Relaxed structures from a DFT study of Ta(NMe2)5 adsorbed on dried amorphous SiO2, with strained, exposed Si and 1.4 free OH per nm²

They can include metastable forms and reference structures, such as a clean host or a free molecule. Learned potentials proposed many of the starting structures, and made any amorphous part.

A slab (C10H38N5O58Si29Ta), relaxed in r2SCAN+rVV10 with the first 34 atoms held:
141
Lattice="12.0481 0 0 -0.1842 12.0409 0 0 0 34" pbc="T T F"
H 6.495 8.504 5
H 1.397 2.37 5.221
H 5.891 4.253 5.189
H 11.44 11.547 5.236
O 0.269 11.591 5.618
O 0.771 2.226 5.933
O 8.161 3.645 6.092
H 10.633 4.226 6.212
Si 6.606 3.958 6.436
Si 6.571 8.685 6.449
Si 0.771 0.764 6.654
O 7.192 10.182 6.744
H 2.94 4.14 6.884
Si 9.444 3.98 7.027
O 5.941 2.668 7.147
O 7.549 7.546 7.092
O 5.076 8.57 7.086
O 2.237 0.405 7.21
O 6.488 5.182 7.481
O 9.145 0.083 7.704
O 11.695 0.874 7.784
O 9.067 5.368 7.81
O 3.884 10.753 7.875
O 9.703 2.679 7.951
Si 7.654 6.183 7.968
Si 7.948 10.878 8
Si 3.326 0.06 8.346
Si 10.2 1.178 8.301
Si 4.285 9.267 8.312
O 8.806 9.659 8.647
O 2.967 8.441 8.835
O 6.863 11.426 9.101
O 5.329 9.28 9.562
O 2.308 11.819 9.685
Si 2.908 4.289 8.364
Si 5.325 2.532 8.639
O 3.017 5.88 8.556
O 4.494 1.142 8.659
O 4.257 3.676 8.998
O 1.656 3.664 9.226
O 7.385 6.443 9.543
Si 2.857 7.052 9.625
O 6.547 2.826 9.666
O 10.477 1.071 9.881
O 1.416 6.839 10.34
Si 9.164 9.563 10.252
O 8.086 1.039 10.639
O 9.21 3.278 10.563
O 10.647 10.111 10.571
Si 7.741 2.597 10.719
O 4.101 7.141 10.681
Si 7.138 11.684 10.667
Si 1.317 3.312 10.792
O 9.028 8.04 10.787
Si 10.387 2.212 11.026
O 11.787 3.049 11.033
Si 7.756 7.059 10.983
Si 5.057 8.44 10.954
O 8.063 10.424 11.08
Si 2.062 0.325 11.15
O 2.135 1.962 11.224
O 6.462 7.89 11.544
O 0.347 11.95 11.467
O 5.837 11.96 11.614
O 1.736 4.624 11.706
Si 1.219 6.178 11.809
Si 11.411 10.717 11.874
O 4.346 9.414 12.022
O 8.1 5.932 12.094
O 7.28 2.987 12.199
O 2.862 11.689 12.255
O 9.97 1.553 12.428
O 11.75 6.168 12.4
O 0.384 9.535 12.367
O 1.989 7.275 12.768
Si 3.671 10.501 13.013
O 10.334 11.188 12.975
Si 6.336 0.176 13.227
O 7.771 11.962 13.214
H 0.19 2.148 13.328
Si 1.271 8.628 13.368
Si 9.596 0.412 13.66
Si 8.266 5.804 13.708
Si 7.534 2.723 13.769
O 4.922 11.242 13.838
H 6.633 7.29 13.902
O 2.523 9.614 13.864
O 6.23 1.667 13.972
H 10.927 3.101 14.024
Si 11.401 6.498 13.969
O 9.792 6.253 14.129
C 11.695 2.363 14.249
O 7.844 4.293 14.234
H 0.5 11.986 14.163
O 0.083 7.947 14.336
O 7.288 6.862 14.461
H 9.078 9.583 14.467
O 8.734 1.92 14.582
N 11.086 1.137 14.785
H 0.369 2.759 14.967
H 11.755 4.585 15.017
O 0.084 5.47 14.999
C 0.169 0.239 15.082
H 10.632 10.015 15.14
H 7.188 10.468 15.184
C 9.565 10.08 15.311
N 9.055 11.471 15.4
H 11.717 11.383 15.603
H 7.224 0.116 15.717
H 0.902 0.751 15.713
C 7.638 11.253 15.798
H 7.222 3.485 16.194
H 9.303 9.523 16.214
Ta 9.667 1.39 16.481
H 6.007 2.228 16.512
H 7.602 10.911 16.839
C 6.867 2.767 16.929
H 0.533 3.904 16.901
N 10.647 3.033 17.046
H 8.967 4.318 16.974
H 10.526 5.135 17.038
H 10.718 10.519 17.248
N 7.915 1.853 17.349
H 0.504 2.16 17.252
C -0.001 3.108 17.431
C 9.963 4.27 17.406
H 6.51 3.347 17.789
N 10.434 0.382 18.026
H 6.478 0.604 18.247
C 10.607 11.027 18.196
C 7.418 1.113 18.505
H 0.078 3.336 18.503
H 9.875 4.364 18.499
H 11.559 10.949 18.736
H 8.125 0.359 18.839
H 9.854 10.489 18.791
C 10.599 1.047 19.318
H 7.201 1.794 19.339
H 10.234 2.071 19.292
H 11.651 1.046 19.625
H 10.037 0.506 20.091

A slab (C10H38N5O58Si29Ta), relaxed in r2SCAN+rVV10 with the first 34 atoms held:
141
Lattice="12.0481 0 0 -0.1842 12.0409 0 0 0 34" pbc="T T F"
H 6.495 8.504 5
H 1.397 2.37 5.221
H 5.891 4.253 5.189
H 11.44 11.547 5.236
O 0.269 11.591 5.618
O 0.771 2.226 5.933
O 8.161 3.645 6.092
H 10.633 4.226 6.212
Si 6.606 3.958 6.436
Si 6.571 8.685 6.449
Si 0.771 0.764 6.654
O 7.192 10.182 6.744
H 2.94 4.14 6.884
Si 9.444 3.98 7.027
O 5.941 2.668 7.147
O 7.549 7.546 7.092
O 5.076 8.57 7.086
O 2.237 0.405 7.21
O 6.488 5.182 7.481
O 9.145 0.083 7.704
O 11.695 0.874 7.784
O 9.067 5.368 7.81
O 3.884 10.753 7.875
O 9.703 2.679 7.951
Si 7.654 6.183 7.968
Si 7.948 10.878 8
Si 3.326 0.06 8.346
Si 10.2 1.178 8.301
Si 4.285 9.267 8.312
O 8.806 9.659 8.647
O 2.967 8.441 8.835
O 6.863 11.426 9.101
O 5.329 9.28 9.562
O 2.308 11.819 9.685
Si 2.981 4.293 8.354
O 3.076 5.885 8.517
Si 5.342 2.504 8.634
O 4.484 1.141 8.652
O 4.335 3.695 9.007
O 1.745 3.641 9.203
O 6.593 2.641 9.649
O 7.4 6.401 9.555
Si 2.868 7.039 9.599
O 10.465 1.079 9.87
O 1.409 6.791 10.265
Si 9.11 9.523 10.276
O 9.17 3.244 10.542
O 4.097 7.119 10.666
O 10.525 10.17 10.718
Si 7.071 11.619 10.681
Si 7.734 2.517 10.761
Si 1.373 3.322 10.762
O 9.018 7.994 10.785
O 8.114 0.937 10.867
Si 10.457 2.299 10.923
O 11.813 3.16 10.886
Si 7.741 7.007 11.021
Si 5.051 8.418 10.954
O 7.957 10.337 11.083
Si 2.03 0.293 11.161
O 2.093 1.933 11.229
O 6.454 7.87 11.516
O 0.315 11.908 11.5
O 5.789 11.913 11.638
O 1.797 4.626 11.674
Si 1.217 6.165 11.751
O 4.303 9.386 12.005
Si 11.332 10.756 12.005
O 7.221 2.973 12.197
O 8.073 5.896 12.153
O 10.211 1.599 12.34
O 11.755 6.104 12.338
O 2.829 11.645 12.254
O 0.206 9.544 12.558
O 1.947 7.312 12.674
Si 3.605 10.434 13.018
O 10.255 11.329 13.137
Si 9.325 0.516 13.22
Si 6.259 0.066 13.27
O 7.692 11.706 13.313
Si 1.194 8.576 13.411
H 4.793 3.936 13.668
Si 7.533 2.644 13.759
Si 8.27 5.694 13.771
Si 11.432 6.324 13.94
O 2.451 9.572 13.858
O 4.847 11.17 13.864
O 6.25 1.565 13.973
H 3.352 4.895 13.991
O 9.842 6.057 14.11
H 4.961 5.636 14.154
O 8.815 1.731 14.25
O 7.853 4.158 14.289
C 4.386 4.724 14.318
O 0.094 7.766 14.363
O 7.32 6.734 14.523
H 4.796 8.21 14.596
H 11.831 4.371 14.931
O 0.181 5.242 14.86
H 2.77 6.96 15.119
H 3.942 2.305 15.302
H 7.142 6.653 15.506
H 2.562 3.35 15.687
N 4.427 4.325 15.715
C 4.981 8.286 15.678
H 6.051 8.402 15.81
C 3.614 3.142 15.933
H 4.483 9.202 16.029
H 6.059 2.488 16.211
C 3.019 7.077 16.18
N 4.467 7.123 16.366
H 2.546 8.004 16.537
H 2.563 6.24 16.711
H 8.28 4.793 16.804
H 9.075 6.375 16.813
H 7.638 2.505 17.035
H 3.664 2.819 16.975
C 6.545 2.539 17.181
Ta 5.19 5.41 17.214
C 8.311 5.758 17.306
N 7.01 6.42 17.252
H 7.812 8.381 17.427
H 6.28 1.629 17.741
N 6.137 3.73 17.891
C 7.117 7.703 17.943
H 6.149 8.196 18.012
H 8.643 5.604 18.341
N 4.063 5.539 18.848
H 3.893 7.635 18.814
H 7.502 7.56 18.963
H 3.954 3.474 19.234
H 7.806 3.59 19.189
C 6.716 3.715 19.225
H 2.455 6.788 19.415
C 3.554 6.785 19.402
H 2.466 4.375 19.584
C 3.563 4.413 19.62
H 6.319 2.877 19.816
H 6.495 4.641 19.76
H 3.894 6.915 20.437
H 3.852 4.502 20.676

A slab (C10H38N5O58Si29Ta), relaxed in r2SCAN+rVV10 with the first 34 atoms held:
141
Lattice="12.0481 0 0 -0.1842 12.0409 0 0 0 34" pbc="T T F"
H 6.495 8.504 5
H 1.397 2.37 5.221
H 5.891 4.253 5.189
H 11.44 11.547 5.236
O 0.269 11.591 5.618
O 0.771 2.226 5.933
O 8.161 3.645 6.092
H 10.633 4.226 6.212
Si 6.606 3.958 6.436
Si 6.571 8.685 6.449
Si 0.771 0.764 6.654
O 7.192 10.182 6.744
H 2.94 4.14 6.884
Si 9.444 3.98 7.027
O 5.941 2.668 7.147
O 7.549 7.546 7.092
O 5.076 8.57 7.086
O 2.237 0.405 7.21
O 6.488 5.182 7.481
O 9.145 0.083 7.704
O 11.695 0.874 7.784
O 9.067 5.368 7.81
O 3.884 10.753 7.875
O 9.703 2.679 7.951
Si 7.654 6.183 7.968
Si 7.948 10.878 8
Si 3.326 0.06 8.346
Si 10.2 1.178 8.301
Si 4.285 9.267 8.312
O 8.806 9.659 8.647
O 2.967 8.441 8.835
O 6.863 11.426 9.101
O 5.329 9.28 9.562
O 2.308 11.819 9.685
Si 2.93 4.277 8.38
Si 5.348 2.52 8.645
O 3.015 5.87 8.579
O 4.498 1.14 8.663
O 4.296 3.679 9.008
O 1.694 3.626 9.254
O 7.381 6.46 9.532
O 6.612 2.749 9.644
Si 2.861 7.053 9.642
O 10.445 1.019 9.89
Si 9.229 9.532 10.214
O 1.437 6.827 10.384
O 10.769 10 10.371
O 9.26 3.194 10.678
O 4.115 7.145 10.684
Si 7.164 11.645 10.667
O 8.078 1.016 10.822
Si 7.748 2.59 10.78
Si 1.351 3.274 10.823
O 9.053 8.029 10.774
Si 7.745 7.089 10.971
Si 5.057 8.453 10.959
Si 10.441 2.121 11.077
O 11.829 2.956 11.071
O 8.188 10.46 11.057
Si 2.089 0.302 11.166
O 2.174 1.931 11.256
O 0.367 11.896 11.443
O 6.486 7.967 11.506
O 1.742 4.592 11.728
Si 11.519 10.563 11.695
O 5.91 11.827 11.682
Si 1.226 6.144 11.847
O 4.33 9.407 12.031
O 8.02 5.954 12.074
O 7.234 3.115 12.188
O 0.528 9.432 12.18
O 2.888 11.675 12.27
O 11.752 6.142 12.417
O 10.155 1.378 12.514
O 10.303 10.888 12.719
O 2.017 7.202 12.831
Si 3.676 10.482 13.043
Si 6.357 0.122 13.288
Si 1.297 8.591 13.337
Si 9.608 0.081 13.375
O 7.799 11.808 13.432
Si 8.133 5.927 13.7
Si 7.447 2.886 13.782
O 6.27 1.647 13.885
Si 11.305 6.563 13.946
O 2.514 9.597 13.87
O 4.926 11.215 13.886
O 9.687 6.368 14.027
H 11.695 2.252 14.196
O 7.492 4.499 14.223
O 0.02 8.021 14.239
H 0.111 0.153 14.342
H 6.341 7.042 14.405
O 7.297 7.115 14.427
O 8.71 2.305 14.579
H 0.705 3.485 14.887
H 11.534 10.562 14.863
C 0.16 2.561 15.107
O 11.941 5.612 15.087
H 9.495 9.891 15.086
C 11.416 11.626 15.081
N 9.967 11.983 15.064
H 11.446 4.817 15.327
H 0.935 1.82 15.351
C 9.277 10.799 15.66
H 8.207 10.953 15.68
H 9.58 4.849 15.881
H 11.836 11.822 16.06
H 5.561 1.502 16.23
N 11.263 2.731 16.204
H 6.549 2.96 16.445
Ta 9.358 1.926 16.513
H 9.642 10.666 16.679
H 8.265 5.577 16.797
H 6.251 11.385 16.761
C 6.314 1.981 16.863
C 9.152 4.935 16.871
N 7.508 1.149 16.993
H 0.273 4.346 17.107
C 11.964 3.336 17.338
N 8.8 3.628 17.379
H 9.877 5.442 17.525
C 6.883 11.903 17.499
H 0.045 0.817 17.566
H 0.806 2.754 17.613
H 7.719 11.257 17.748
H 5.856 2.147 17.849
N 10.067 0.917 18.144
H 11.313 3.387 18.21
C 11.431 0.455 18.344
H 11.302 11.396 18.369
H 6.266 12.023 18.402
H 7.328 4.462 18.632
C 8.173 3.761 18.678
H 7.807 2.806 19.04
H 11.821 0.811 19.307
H 8.304 0.893 19.312
C 9.342 0.585 19.36
H 8.886 4.159 19.415
H 9.187 11.546 19.57
H 9.809 1.085 20.221

A slab (C10H38N5O58Si29Ta), relaxed in r2SCAN+rVV10 with the first 34 atoms held:
141
Lattice="12.0481 0 0 -0.1842 12.0409 0 0 0 34" pbc="T T F"
H 6.495 8.504 5
H 1.397 2.37 5.221
H 5.891 4.253 5.189
H 11.44 11.547 5.236
O 0.269 11.591 5.618
O 0.771 2.226 5.933
O 8.161 3.645 6.092
H 10.633 4.226 6.212
Si 6.606 3.958 6.436
Si 6.571 8.685 6.449
Si 0.771 0.764 6.654
O 7.192 10.182 6.744
H 2.94 4.14 6.884
Si 9.444 3.98 7.027
O 5.941 2.668 7.147
O 7.549 7.546 7.092
O 5.076 8.57 7.086
O 2.237 0.405 7.21
O 6.488 5.182 7.481
O 9.145 0.083 7.704
O 11.695 0.874 7.784
O 9.067 5.368 7.81
O 3.884 10.753 7.875
O 9.703 2.679 7.951
Si 7.654 6.183 7.968
Si 7.948 10.878 8
Si 3.326 0.06 8.346
Si 10.2 1.178 8.301
Si 4.285 9.267 8.312
O 8.806 9.659 8.647
O 2.967 8.441 8.835
O 6.863 11.426 9.101
O 5.329 9.28 9.562
O 2.308 11.819 9.685
Si 3.097 4.313 8.323
O 3.203 5.903 8.481
Si 5.374 2.481 8.629
O 4.477 1.145 8.663
O 4.425 3.711 9.022
O 1.856 3.639 9.109
O 6.695 2.563 9.533
O 7.349 6.38 9.56
Si 2.885 7.026 9.565
O 10.431 1.161 9.896
O 1.396 6.736 10.138
Si 9.082 9.435 10.248
O 11.776 3.397 10.453
Si 1.338 3.365 10.614
O 10.545 10.011 10.553
O 9.109 3.248 10.717
O 4.056 7.134 10.689
Si 7.104 11.56 10.736
Si 7.701 2.433 10.76
O 8.953 7.92 10.797
O 8.128 0.883 10.889
Si 10.536 2.46 10.862
Si 7.655 6.96 11.047
Si 4.986 8.452 10.97
Si 1.908 0.313 11.077
O 8.012 10.29 11.114
O 1.914 1.945 11.169
O 0.213 11.854 11.2
O 6.387 7.874 11.541
O 1.773 4.606 11.597
Si 1.16 6.125 11.619
Si 11.31 10.707 11.781
O 5.952 11.689 11.884
O 4.169 9.425 11.983
O 6.9 2.834 12.081
O 11.674 6.047 12.144
O 7.942 5.851 12.204
O 2.546 11.603 12.23
O 10.852 2.02 12.381
O 0.102 9.506 12.464
O 1.841 7.273 12.567
O 10.301 11.469 12.81
Si 3.334 10.411 12.985
Si 1.034 8.491 13.31
Si 10.265 0.921 13.433
H 7.862 8.906 13.376
Si 7.435 2.376 13.542
O 8.726 1.394 13.627
Si 5.853 11.81 13.555
Si 8.276 5.413 13.763
Si 11.416 6.15 13.766
H 9.387 8.087 13.768
O 2.246 9.484 13.829
H 9.271 9.847 13.829
O 4.35 11.253 13.918
O 6.242 1.353 14.037
O 9.872 5.738 14.002
H 5.732 8.022 14.029
C 8.732 8.922 14.027
O 7.908 3.837 14.128
O -0.052 7.641 14.23
H 3.983 7.969 14.289
O 6.854 10.844 14.331
H 0.114 4.182 14.486
O 0.319 5.116 14.582
H -0.154 11.183 14.73
C 4.954 7.886 14.78
N 11.041 0.956 14.934
O 7.444 6.239 14.856
H 7.712 7.155 15.129
H 5.05 6.868 15.173
H 1.025 0.483 15.323
C 0.025 0.03 15.36
H 10.177 2.815 15.421
N 8.337 8.823 15.436
C 10.918 2.11 15.804
N 5.08 8.868 15.847
H 11.879 2.633 15.914
H 9.982 7.627 16.011
H 8.655 0.164 16.056
H 10.29 9.359 16.076
Ta 6.73 9.877 16.124
C 9.525 8.591 16.257
H 3.041 9.124 16.293
H 11.706 11.748 16.393
H 7.588 1.503 16.492
C 7.965 0.526 16.823
H 10.604 1.811 16.812
C 3.971 8.807 16.778
N 6.696 11.633 17.037
H 3.831 7.782 17.145
H 6.288 7.148 17.301
H 9.271 8.594 17.314
H 4.152 9.45 17.639
H 5.426 0.96 17.682
H 8.534 0.689 17.751
C 5.938 0.053 18.03
N 6.979 9.032 17.957
C 6.778 7.605 18.159
H 4.999 11.334 18.23
H 7.736 7.085 18.308
H 6.434 0.295 18.98
H 7.815 10.654 18.997
H 6.17 7.419 19.055
C 7.594 9.598 19.139
H 8.535 9.085 19.39
H 6.939 9.491 20.017
